Relaxed point defects in ErOF (Pnma)

Each is one defect in a periodic cell, named by the atoms that it adds and removes. Nearby atoms may have rearranged, and its site needn't be the most stable one. Unless it was free, the lattice is the bulk crystal's, which may come from another functional.

One F vacancy (Er24F23O24, charge +1), loosely relaxed in r2SCAN:
71
Lattice="5.9625 3.6243 6.5505 5.9625 -3.6243 -6.5505 0 7.2486 -6.5505" pbc="T T T"
F 6.012 2.649 -10.826
Er 4.253 4.427 -10.464
O 7.99 4.635 -10.416
Er 7.592 2.786 -9.217
F 5.896 4.677 -8.876
F 5.754 0.787 -8.7
F 2.809 4.635 -7.62
F 8.73 4.614 -7.594
Er 4.651 6.341 -7.246
O 6.959 -0.897 -7.072
Er 4.609 2.632 -7.133
O 6.804 2.726 -7.142
O 0.862 6.345 -7.108
Er 10.617 6.386 -7.145
O 6.846 6.35 -7.007
O 5.006 4.519 -6.052
Er 7.385 0.949 -5.972
O 5.191 -2.617 -5.907
O 5.189 0.792 -5.873
Er 1.285 4.53 -5.919
Er 7.21 4.514 -5.88
F 9.028 2.691 -5.539
F 3.114 6.411 -5.51
F 3.157 2.639 -5.429
F 9.193 6.409 -5.408
F 6.077 2.809 -4.348
F 6.036 6.287 -4.323
Er 4.312 8.178 -3.953
Er 4.229 0.977 -3.903
Er 10.254 4.511 -3.908
Er 4.273 4.587 -3.925
O 7.998 0.804 -3.847
O 2.035 0.909 -3.798
O 8.048 4.533 -3.808
O 2.063 4.563 -3.831
O 8.023 8.12 -3.811
O 3.927 -0.925 -2.867
O 3.804 6.413 -2.76
Er 7.59 2.679 -2.691
O 9.754 2.675 -2.747
Er 1.628 2.751 -2.65
O 3.857 2.758 -2.72
O 9.822 6.315 -2.65
Er 7.582 6.336 -2.624
Er 7.728 -0.918 -2.484
F 5.854 0.805 -2.313
F 5.768 4.632 -2.207
F 5.845 8.056 -2.243
F 2.905 0.796 -1.134
F 2.918 4.592 -1.074
F 8.847 0.787 -1.011
F 8.941 4.51 -0.941
Er 10.649 2.719 -0.656
Er 4.664 6.34 -0.68
O 6.846 2.718 -0.623
Er 4.649 2.759 -0.65
O 6.905 6.325 -0.508
O 5.078 0.919 0.501
O 5.046 8.145 0.513
Er 1.43 0.888 0.565
O 5.097 4.545 0.553
Er 7.299 4.493 0.637
Er 7.274 0.943 0.651
F 3.192 2.714 1.043
F 8.999 2.674 0.969
F 6.114 2.697 2.228
F 6.03 6.389 2.263
Er 4.314 4.515 2.633
O 3.94 2.707 3.842
Er 7.658 2.684 3.911
F 5.777 4.625 4.387

One F vacancy (Er24F23O24, charge -1), loosely relaxed in r2SCAN:
71
Lattice="5.9625 3.6243 6.5505 5.9625 -3.6243 -6.5505 0 7.2486 -6.5505" pbc="T T T"
F 6.139 2.72 -10.891
Er 4.342 4.587 -10.485
O 8.078 4.495 -10.349
Er 7.639 2.697 -9.163
F 5.875 0.965 -8.824
F 5.829 4.487 -8.768
F 8.847 4.449 -7.581
F 2.84 4.493 -7.606
Er 4.658 2.747 -7.22
Er 10.594 6.322 -7.231
Er 4.632 6.359 -7.184
O 6.827 -0.912 -7.136
O 6.858 2.72 -7.068
O 0.89 6.34 -7.108
O 6.84 6.334 -7.133
O 5.022 0.949 -6.063
O 5.075 4.538 -6.009
Er 7.238 0.853 -5.862
Er 1.328 4.544 -5.907
Er 7.294 4.538 -5.915
F 9.014 6.31 -5.575
F 3.083 2.737 -5.545
F 9.121 2.717 -5.468
F 3.102 6.329 -5.519
F 6.093 2.718 -4.3
F 6.131 6.32 -4.33
Er 4.342 0.865 -3.936
Er 4.321 4.511 -3.918
Er 10.278 4.53 -3.924
Er 4.293 8.161 -3.913
O 2.098 0.9 -3.822
O 8.061 0.947 -3.793
O 2.117 4.523 -3.817
O 8.069 4.528 -3.819
O 8.055 8.16 -3.831
O 9.843 6.346 -2.763
O 3.844 -0.9 -2.688
Er 7.52 -0.905 -2.737
O 3.875 2.715 -2.737
O 9.873 2.736 -2.721
O 3.903 6.322 -2.74
Er 1.674 2.709 -2.641
Er 7.643 2.733 -2.599
Er 7.645 6.348 -2.636
F 5.802 0.944 -2.181
F 5.856 4.502 -2.232
F 5.823 8.172 -2.242
F 8.744 4.524 -1.087
F 2.867 0.963 -0.998
F 8.802 0.989 -1.047
F 2.844 4.53 -1.028
Er 4.641 2.705 -0.643
Er 10.603 2.704 -0.606
Er 4.629 6.343 -0.634
O 6.831 6.354 -0.554
O 6.848 2.721 -0.507
O 10.989 0.849 0.505
O 5.076 4.531 0.537
O 5.08 8.164 0.542
O 5.081 0.899 0.561
Er 7.291 0.886 0.631
Er 7.277 4.548 0.648
Er 1.283 0.938 0.686
F 3.119 2.739 1.056
F 9.094 2.727 1.079
F 6.069 2.725 2.237
F 6.122 6.346 2.211
Er 4.285 4.531 2.629
O 3.829 2.718 3.802
Er 7.606 2.719 3.908
F 5.828 4.49 4.292

One F vacancy (Er24F23O24, atomic moments summing to 0.6 μB), loosely relaxed in r2SCAN:
71
Lattice="5.9625 3.6243 6.5505 5.9625 -3.6243 -6.5505 0 7.2486 -6.5505" pbc="T T T"
F 6.079 2.692 -10.864
Er 4.303 4.508 -10.47
O 8.056 4.535 -10.381
Er 7.618 2.734 -9.181
F 5.8 0.898 -8.76
F 5.864 4.53 -8.805
F 8.78 4.526 -7.602
F 2.814 4.564 -7.613
Er 4.642 2.689 -7.184
Er 4.643 6.35 -7.201
Er 10.595 6.357 -7.19
O 6.87 -0.906 -7.103
O 6.844 2.71 -7.09
O 0.869 6.349 -7.097
O 6.851 6.348 -7.087
O 5.097 0.882 -5.982
O 5.06 4.526 -6.032
Er 7.311 0.892 -5.904
Er 1.304 4.537 -5.906
Er 7.269 4.529 -5.905
F 3.128 2.704 -5.49
F 9.071 2.709 -5.505
F 3.112 6.342 -5.513
F 9.094 6.348 -5.491
F 6.085 2.751 -4.315
F 6.082 6.321 -4.323
Er 4.299 0.922 -3.916
Er 4.294 4.543 -3.926
Er 10.258 4.53 -3.923
Er 4.31 8.157 -3.922
O 2.085 0.901 -3.804
O 8.048 0.897 -3.81
O 2.085 4.539 -3.813
O 8.05 4.535 -3.809
O 8.054 8.15 -3.823
O 3.899 -0.913 -2.759
O 3.863 2.73 -2.732
O 9.819 2.717 -2.741
O 9.827 6.339 -2.717
O 3.859 6.354 -2.74
Er 7.605 -0.917 -2.644
Er 1.653 2.721 -2.642
Er 7.618 2.714 -2.636
Er 7.612 6.352 -2.627
F 5.83 0.91 -2.235
F 5.805 4.555 -2.216
F 5.847 8.119 -2.243
F 2.87 0.881 -1.056
F 8.832 0.904 -1.03
F 2.884 4.541 -1.034
F 8.838 4.532 -1.023
Er 4.644 2.731 -0.646
O 6.851 2.723 -0.553
Er 10.611 2.719 -0.646
Er 4.643 6.335 -0.649
O 6.861 6.338 -0.528
O 5.077 0.912 0.538
O 5.06 8.155 0.526
Er 1.342 0.915 0.636
Er 7.286 0.917 0.641
O 11.053 0.927 0.559
O 5.085 4.533 0.552
Er 7.29 4.522 0.65
F 3.129 2.725 1.034
F 9.052 2.725 1.026
F 6.101 2.712 2.244
F 6.091 6.365 2.23
Er 4.302 4.527 2.634
O 3.869 2.712 3.819
Er 7.636 2.703 3.925
F 5.811 4.556 4.328
